Relaxed structures from a DFT study of SiH2OCH3 adsorbed on Si-terminated TaSi2(10-12)

They can include metastable forms and reference structures, such as a clean host or a free molecule. Learned potentials proposed many of the starting structures, and made any amorphous part.

A slab (CH5OSi61Ta27), relaxed in rev-vdW-DF2 with the first 45 atoms held:
95
Lattice="14.3049 0 0 -4.6427 10.6756 0 0 0 25" pbc="T T F"
Si 10.787 1.638 6
Si 6.519 2.264 6.038
Si -0.298 5.197 6
Si 9.74 5.822 6.038
Si 2.923 8.755 6
Si -1.344 9.381 6.038
Si 13.721 0.529 6.488
Si 2.636 4.087 6.488
Si 5.857 7.646 6.488
Ta 8.317 0.564 6.88
Si 4.068 1.101 6.86
Ta 11.538 4.123 6.88
Si 7.289 4.66 6.86
Ta 0.454 7.681 6.88
Si 10.509 8.218 6.86
Ta 0.257 3.004 7.31
Ta 3.478 6.563 7.31
Ta 6.698 10.121 7.31
Ta 1.67 0.107 7.74
Ta 4.891 3.665 7.74
Ta 8.112 7.224 7.74
Si 9.069 3.049 7.759
Si -2.015 6.607 7.759
Si 1.205 10.166 7.759
Si 12.182 1.921 8.132
Si 1.098 5.48 8.132
Si 4.319 9.038 8.132
Si 6.761 2.045 8.581
Si 2.493 2.671 8.62
Si 9.981 5.604 8.581
Si 5.714 6.229 8.62
Si -1.103 9.162 8.581
Si 8.935 9.788 8.62
Si 9.695 0.936 9.069
Si -1.389 4.494 9.069
Si 1.831 8.053 9.069
Si 0.042 1.508 9.442
Si 3.263 5.067 9.442
Si 6.483 8.625 9.442
Ta 4.291 0.971 9.461
Ta 7.512 4.53 9.461
Ta 10.733 8.088 9.461
Ta 10.536 3.411 9.891
Ta -0.548 6.97 9.891
Ta 2.672 10.528 9.891
Ta 11.942 0.512 10.294
Ta 0.858 4.064 10.325
Si 8.267 6.999 10.31
Ta 4.089 7.635 10.304
Si -2.833 10.549 10.298
Si 5.057 3.454 10.363
Si 8.177 2.321 10.702
Si 11.403 5.883 10.695
Si 0.325 9.444 10.695
Si 2.771 2.445 11.069
Si 12.779 3.061 11.164
Si 5.945 6.021 11.213
Si 1.702 6.633 11.195
Si 4.905 10.193 11.166
Si 9.134 9.579 11.258
Si 5.62 1.381 11.744
Si 8.88 4.909 11.715
Si -2.223 8.46 11.72
Ta 6.721 8.53 12.028
Ta 0.319 1.403 12.053
Ta 3.497 4.927 12.075
Si 10.405 1.917 12.2
Si -0.72 5.519 12.175
Si 2.524 9.049 12.221
Ta 3.276 0.202 12.374
Ta 6.597 3.823 12.428
Ta 9.758 7.345 12.383
Ta 11.144 4.471 12.84
Ta 0.051 8.025 12.833
Si 12.227 0.297 12.937
Ta 7.896 0.925 12.852
Si 4.328 7.431 12.92
Si 1.06 3.859 12.986
Si 7.382 6.248 13.219
Si -3.734 9.734 13.246
Si 3.004 2.473 13.473
Si 12.84 2.716 13.577
Si 8.919 3.303 13.629
Si 1.631 6.174 13.628
Si -2.227 6.87 13.627
Si 4.931 9.818 13.581
Si 0.97 10.424 13.619
H 6.039 3.466 14.249
Si 4.746 4.474 14.277
O 3.738 3.115 15.028
H 5 5.229 15.543
H 5.08 1.74 15.878
C 4.173 2.297 16.151
H 3.362 1.602 16.4
H 4.368 2.977 16.991

A slab (CH5OSi61Ta27), relaxed in rev-vdW-DF2 with the first 45 atoms held:
95
Lattice="14.3049 0 0 -4.6427 10.6756 0 0 0 25" pbc="T T F"
Si 10.787 1.638 6
Si 6.519 2.264 6.038
Si -0.298 5.197 6
Si 9.74 5.822 6.038
Si 2.923 8.755 6
Si -1.344 9.381 6.038
Si 13.721 0.529 6.488
Si 2.636 4.087 6.488
Si 5.857 7.646 6.488
Ta 8.317 0.564 6.88
Si 4.068 1.101 6.86
Ta 11.538 4.123 6.88
Si 7.289 4.66 6.86
Ta 0.454 7.681 6.88
Si 10.509 8.218 6.86
Ta 0.257 3.004 7.31
Ta 3.478 6.563 7.31
Ta 6.698 10.121 7.31
Ta 1.67 0.107 7.74
Ta 4.891 3.665 7.74
Ta 8.112 7.224 7.74
Si 9.069 3.049 7.759
Si -2.015 6.607 7.759
Si 1.205 10.166 7.759
Si 12.182 1.921 8.132
Si 1.098 5.48 8.132
Si 4.319 9.038 8.132
Si 6.761 2.045 8.581
Si 2.493 2.671 8.62
Si 9.981 5.604 8.581
Si 5.714 6.229 8.62
Si -1.103 9.162 8.581
Si 8.935 9.788 8.62
Si 9.695 0.936 9.069
Si -1.389 4.494 9.069
Si 1.831 8.053 9.069
Si 0.042 1.508 9.442
Si 3.263 5.067 9.442
Si 6.483 8.625 9.442
Ta 4.291 0.971 9.461
Ta 7.512 4.53 9.461
Ta 10.733 8.088 9.461
Ta 10.536 3.411 9.891
Ta -0.548 6.97 9.891
Ta 2.672 10.528 9.891
Ta 11.939 0.51 10.292
Si 5.056 3.445 10.322
Ta 0.869 4.073 10.303
Si 8.264 7 10.307
Ta 4.085 7.628 10.297
Si -2.824 10.56 10.322
Si 8.179 2.323 10.695
Si 11.398 5.881 10.692
Si 0.318 9.432 10.689
Si 2.727 2.46 11.219
Si 12.789 3.072 11.177
Si 1.679 6.642 11.159
Si 9.143 9.572 11.227
Si 4.913 10.195 11.172
Si 5.932 6.011 11.251
Si 5.669 1.319 11.714
Si 8.869 4.914 11.711
Si -2.228 8.472 11.731
Ta 3.5 4.998 11.993
Ta 6.725 8.519 12.025
Ta 0.325 1.408 12.104
Si 10.404 1.923 12.193
Si -0.71 5.493 12.206
Si 2.545 9.036 12.197
Ta 3.323 0.205 12.398
Ta 6.553 3.781 12.403
Ta 9.754 7.327 12.379
Ta 7.915 0.912 12.844
Ta 11.133 4.464 12.834
Ta 0.049 8.028 12.833
Si 12.209 0.25 12.929
Si 1.082 3.95 12.911
Si 4.349 7.389 12.937
Si 4.2 2.772 13.199
Si 7.36 6.212 13.251
Si -3.837 9.708 13.267
Si 12.729 2.616 13.591
Si 8.876 3.307 13.612
Si 1.763 6.299 13.575
Si -2.215 6.85 13.627
Si 4.891 9.755 13.573
Si 1.027 10.4 13.616
H 2.989 0.162 14.296
Si 1.889 1.379 14.258
O 3.263 2.552 14.768
H 1.37 1.192 15.648
H 2.323 4.182 15.704
H 4.115 4.107 15.844
C 3.188 3.519 15.851
H 3.092 2.962 16.791

A slab (CH5OSi61Ta27), relaxed in rev-vdW-DF2 with the first 45 atoms held:
95
Lattice="14.3049 0 0 -4.6427 10.6756 0 0 0 25" pbc="T T F"
Si 10.787 1.638 6
Si 6.519 2.264 6.038
Si -0.298 5.197 6
Si 9.74 5.822 6.038
Si 2.923 8.755 6
Si -1.344 9.381 6.038
Si 13.721 0.529 6.488
Si 2.636 4.087 6.488
Si 5.857 7.646 6.488
Ta 8.317 0.564 6.88
Si 4.068 1.101 6.86
Ta 11.538 4.123 6.88
Si 7.289 4.66 6.86
Ta 0.454 7.681 6.88
Si 10.509 8.218 6.86
Ta 0.257 3.004 7.31
Ta 3.478 6.563 7.31
Ta 6.698 10.121 7.31
Ta 1.67 0.107 7.74
Ta 4.891 3.665 7.74
Ta 8.112 7.224 7.74
Si 9.069 3.049 7.759
Si -2.015 6.607 7.759
Si 1.205 10.166 7.759
Si 12.182 1.921 8.132
Si 1.098 5.48 8.132
Si 4.319 9.038 8.132
Si 6.761 2.045 8.581
Si 2.493 2.671 8.62
Si 9.981 5.604 8.581
Si 5.714 6.229 8.62
Si -1.103 9.162 8.581
Si 8.935 9.788 8.62
Si 9.695 0.936 9.069
Si -1.389 4.494 9.069
Si 1.831 8.053 9.069
Si 0.042 1.508 9.442
Si 3.263 5.067 9.442
Si 6.483 8.625 9.442
Ta 4.291 0.971 9.461
Ta 7.512 4.53 9.461
Ta 10.733 8.088 9.461
Ta 10.536 3.411 9.891
Ta -0.548 6.97 9.891
Ta 2.672 10.528 9.891
Ta 11.952 0.514 10.301
Si 5.041 3.441 10.31
Ta 0.863 4.074 10.3
Si 8.269 7.006 10.312
Ta 4.087 7.649 10.322
Si -2.82 10.557 10.315
Si 8.18 2.325 10.69
Si 11.399 5.883 10.698
Si 0.31 9.443 10.697
Si 4.938 10.237 11.143
Si 12.777 3.083 11.172
Si 5.922 6.017 11.249
Si 1.691 6.64 11.178
Si 2.697 2.454 11.255
Si 9.146 9.578 11.262
Si 5.652 1.364 11.718
Si 8.879 4.93 11.692
Si -2.214 8.479 11.716
Ta 0.283 1.407 12.028
Ta 3.501 4.954 12.026
Ta 6.725 8.525 12.019
Si 10.4 1.931 12.19
Si -0.684 5.485 12.207
Si 2.515 9.029 12.206
Ta 3.329 0.231 12.388
Ta 6.546 3.795 12.371
Ta 9.768 7.35 12.385
Ta 11.128 4.474 12.848
Ta 0.049 8.031 12.843
Si 12.205 0.268 12.938
Ta 7.941 0.926 12.869
Si 1.124 3.81 12.942
Si 4.342 7.303 12.945
Si 4.149 2.661 13.236
Si 7.384 6.222 13.232
Si -3.711 9.781 13.244
Si 4.818 9.576 13.536
Si 12.782 2.663 13.573
Si 8.846 3.337 13.623
Si 1.641 6.172 13.579
Si -2.223 6.872 13.62
Si 1 10.436 13.614
Si 9.019 0.873 15.258
O 4.974 9.781 15.315
H 10.336 1.523 15.583
H 6.096 8.159 15.956
H 6.943 9.748 16.023
C 5.99 9.226 16.192
H 8.224 0.908 16.529
H 5.646 9.361 17.225

A slab (CH5OSi61Ta27), relaxed in rev-vdW-DF2 with the first 45 atoms held:
95
Lattice="14.3049 0 0 -4.6427 10.6756 0 0 0 25" pbc="T T F"
Si 10.787 1.638 6
Si 6.519 2.264 6.038
Si -0.298 5.197 6
Si 9.74 5.822 6.038
Si 2.923 8.755 6
Si -1.344 9.381 6.038
Si 13.721 0.529 6.488
Si 2.636 4.087 6.488
Si 5.857 7.646 6.488
Ta 8.317 0.564 6.88
Si 4.068 1.101 6.86
Ta 11.538 4.123 6.88
Si 7.289 4.66 6.86
Ta 0.454 7.681 6.88
Si 10.509 8.218 6.86
Ta 0.257 3.004 7.31
Ta 3.478 6.563 7.31
Ta 6.698 10.121 7.31
Ta 1.67 0.107 7.74
Ta 4.891 3.665 7.74
Ta 8.112 7.224 7.74
Si 9.069 3.049 7.759
Si -2.015 6.607 7.759
Si 1.205 10.166 7.759
Si 12.182 1.921 8.132
Si 1.098 5.48 8.132
Si 4.319 9.038 8.132
Si 6.761 2.045 8.581
Si 2.493 2.671 8.62
Si 9.981 5.604 8.581
Si 5.714 6.229 8.62
Si -1.103 9.162 8.581
Si 8.935 9.788 8.62
Si 9.695 0.936 9.069
Si -1.389 4.494 9.069
Si 1.831 8.053 9.069
Si 0.042 1.508 9.442
Si 3.263 5.067 9.442
Si 6.483 8.625 9.442
Ta 4.291 0.971 9.461
Ta 7.512 4.53 9.461
Ta 10.733 8.088 9.461
Ta 10.536 3.411 9.891
Ta -0.548 6.97 9.891
Ta 2.672 10.528 9.891
Ta 11.956 0.521 10.31
Si 5.034 3.431 10.302
Ta 0.863 4.072 10.3
Si 8.275 7.017 10.337
Ta 4.072 7.631 10.289
Si -2.815 10.556 10.313
Si 8.185 2.314 10.692
Si 11.397 5.878 10.705
Si 0.317 9.438 10.694
Si 12.767 3.086 11.17
Si 5.873 5.998 11.207
Si 1.692 6.633 11.169
Si 9.17 9.577 11.197
Si 4.922 10.192 11.172
Si 2.7 2.451 11.265
Si 5.652 1.332 11.711
Si 8.897 4.892 11.705
Si -2.208 8.447 11.715
Ta 0.276 1.424 12.019
Ta 3.501 4.951 12.026
Ta 6.742 8.52 12.087
Si 10.391 1.928 12.222
Si -0.675 5.474 12.209
Si 2.532 9.041 12.202
Ta 3.335 0.219 12.39
Ta 6.535 3.747 12.363
Ta 9.746 7.372 12.466
Ta 7.915 0.902 12.84
Ta 0.049 8.028 12.839
Si 12.194 0.34 12.927
Si 1.131 3.823 12.943
Ta 11.129 4.472 12.853
Si 4.31 7.385 12.914
Si 4.17 2.648 13.236
Si 7.258 6.079 13.217
Si -3.665 9.863 13.169
Si 12.785 2.686 13.585
Si 8.838 3.307 13.629
Si 1.676 6.201 13.572
Si -2.193 6.856 13.62
Si 4.924 9.767 13.591
Si 1.011 10.423 13.628
H 9.444 7.456 14.348
Si 8.006 8.274 14.313
O 7.351 6.632 14.972
H 5.437 7.186 15.646
H 8.148 9.028 15.599
H 5.901 5.462 15.874
C 6.257 6.5 15.913
H 6.647 6.737 16.91

A slab (CH5OSi61Ta27), relaxed in rev-vdW-DF2 with the first 45 atoms held:
95
Lattice="14.3049 0 0 -4.6427 10.6756 0 0 0 25" pbc="T T F"
Si 10.787 1.638 6
Si 6.519 2.264 6.038
Si -0.298 5.197 6
Si 9.74 5.822 6.038
Si 2.923 8.755 6
Si -1.344 9.381 6.038
Si 13.721 0.529 6.488
Si 2.636 4.087 6.488
Si 5.857 7.646 6.488
Ta 8.317 0.564 6.88
Si 4.068 1.101 6.86
Ta 11.538 4.123 6.88
Si 7.289 4.66 6.86
Ta 0.454 7.681 6.88
Si 10.509 8.218 6.86
Ta 0.257 3.004 7.31
Ta 3.478 6.563 7.31
Ta 6.698 10.121 7.31
Ta 1.67 0.107 7.74
Ta 4.891 3.665 7.74
Ta 8.112 7.224 7.74
Si 9.069 3.049 7.759
Si -2.015 6.607 7.759
Si 1.205 10.166 7.759
Si 12.182 1.921 8.132
Si 1.098 5.48 8.132
Si 4.319 9.038 8.132
Si 6.761 2.045 8.581
Si 2.493 2.671 8.62
Si 9.981 5.604 8.581
Si 5.714 6.229 8.62
Si -1.103 9.162 8.581
Si 8.935 9.788 8.62
Si 9.695 0.936 9.069
Si -1.389 4.494 9.069
Si 1.831 8.053 9.069
Si 0.042 1.508 9.442
Si 3.263 5.067 9.442
Si 6.483 8.625 9.442
Ta 4.291 0.971 9.461
Ta 7.512 4.53 9.461
Ta 10.733 8.088 9.461
Ta 10.536 3.411 9.891
Ta -0.548 6.97 9.891
Ta 2.672 10.528 9.891
Ta 11.947 0.51 10.298
Si 5.055 3.448 10.329
Ta 0.861 4.076 10.299
Si 8.276 7.011 10.311
Ta 4.093 7.626 10.3
Si -2.82 10.559 10.31
Si 8.174 2.329 10.702
Si 11.398 5.882 10.694
Si 0.315 9.443 10.694
Si 2.694 2.445 11.214
Si 12.778 3.082 11.168
Si 1.687 6.647 11.174
Si 4.903 10.207 11.175
Si 5.916 6.001 11.317
Si 9.145 9.576 11.257
Si 5.641 1.363 11.726
Si -2.207 8.483 11.711
Si 8.842 4.91 11.759
Ta 0.287 1.409 12.021
Ta 3.484 4.966 12.015
Ta 6.713 8.554 12.008
Si 10.417 1.912 12.185
Si -0.679 5.482 12.204
Si 2.528 9.041 12.199
Ta 3.321 0.226 12.384
Ta 9.792 7.348 12.376
Ta 6.534 3.758 12.465
Ta 7.914 0.903 12.837
Ta 11.13 4.473 12.836
Ta 0.051 8.036 12.839
Si 12.22 0.259 12.946
Si 1.121 3.827 12.942
Si 4.309 7.379 12.948
Si 4.048 2.662 13.228
Si -3.716 9.782 13.243
Si 7.445 6.384 13.256
Si 12.765 2.644 13.566
Si 8.928 3.245 13.617
Si 1.667 6.197 13.579
Si -2.209 6.869 13.608
Si 4.885 9.744 13.579
Si 1.007 10.426 13.621
H 6.101 3.689 14.389
Si 6.603 5.102 14.986
O 5.233 5.761 15.635
H 3.887 4.191 15.97
H 7.521 4.629 16.064
C 4.36 5.033 16.506
H 3.578 5.724 16.847
H 4.905 4.643 17.381
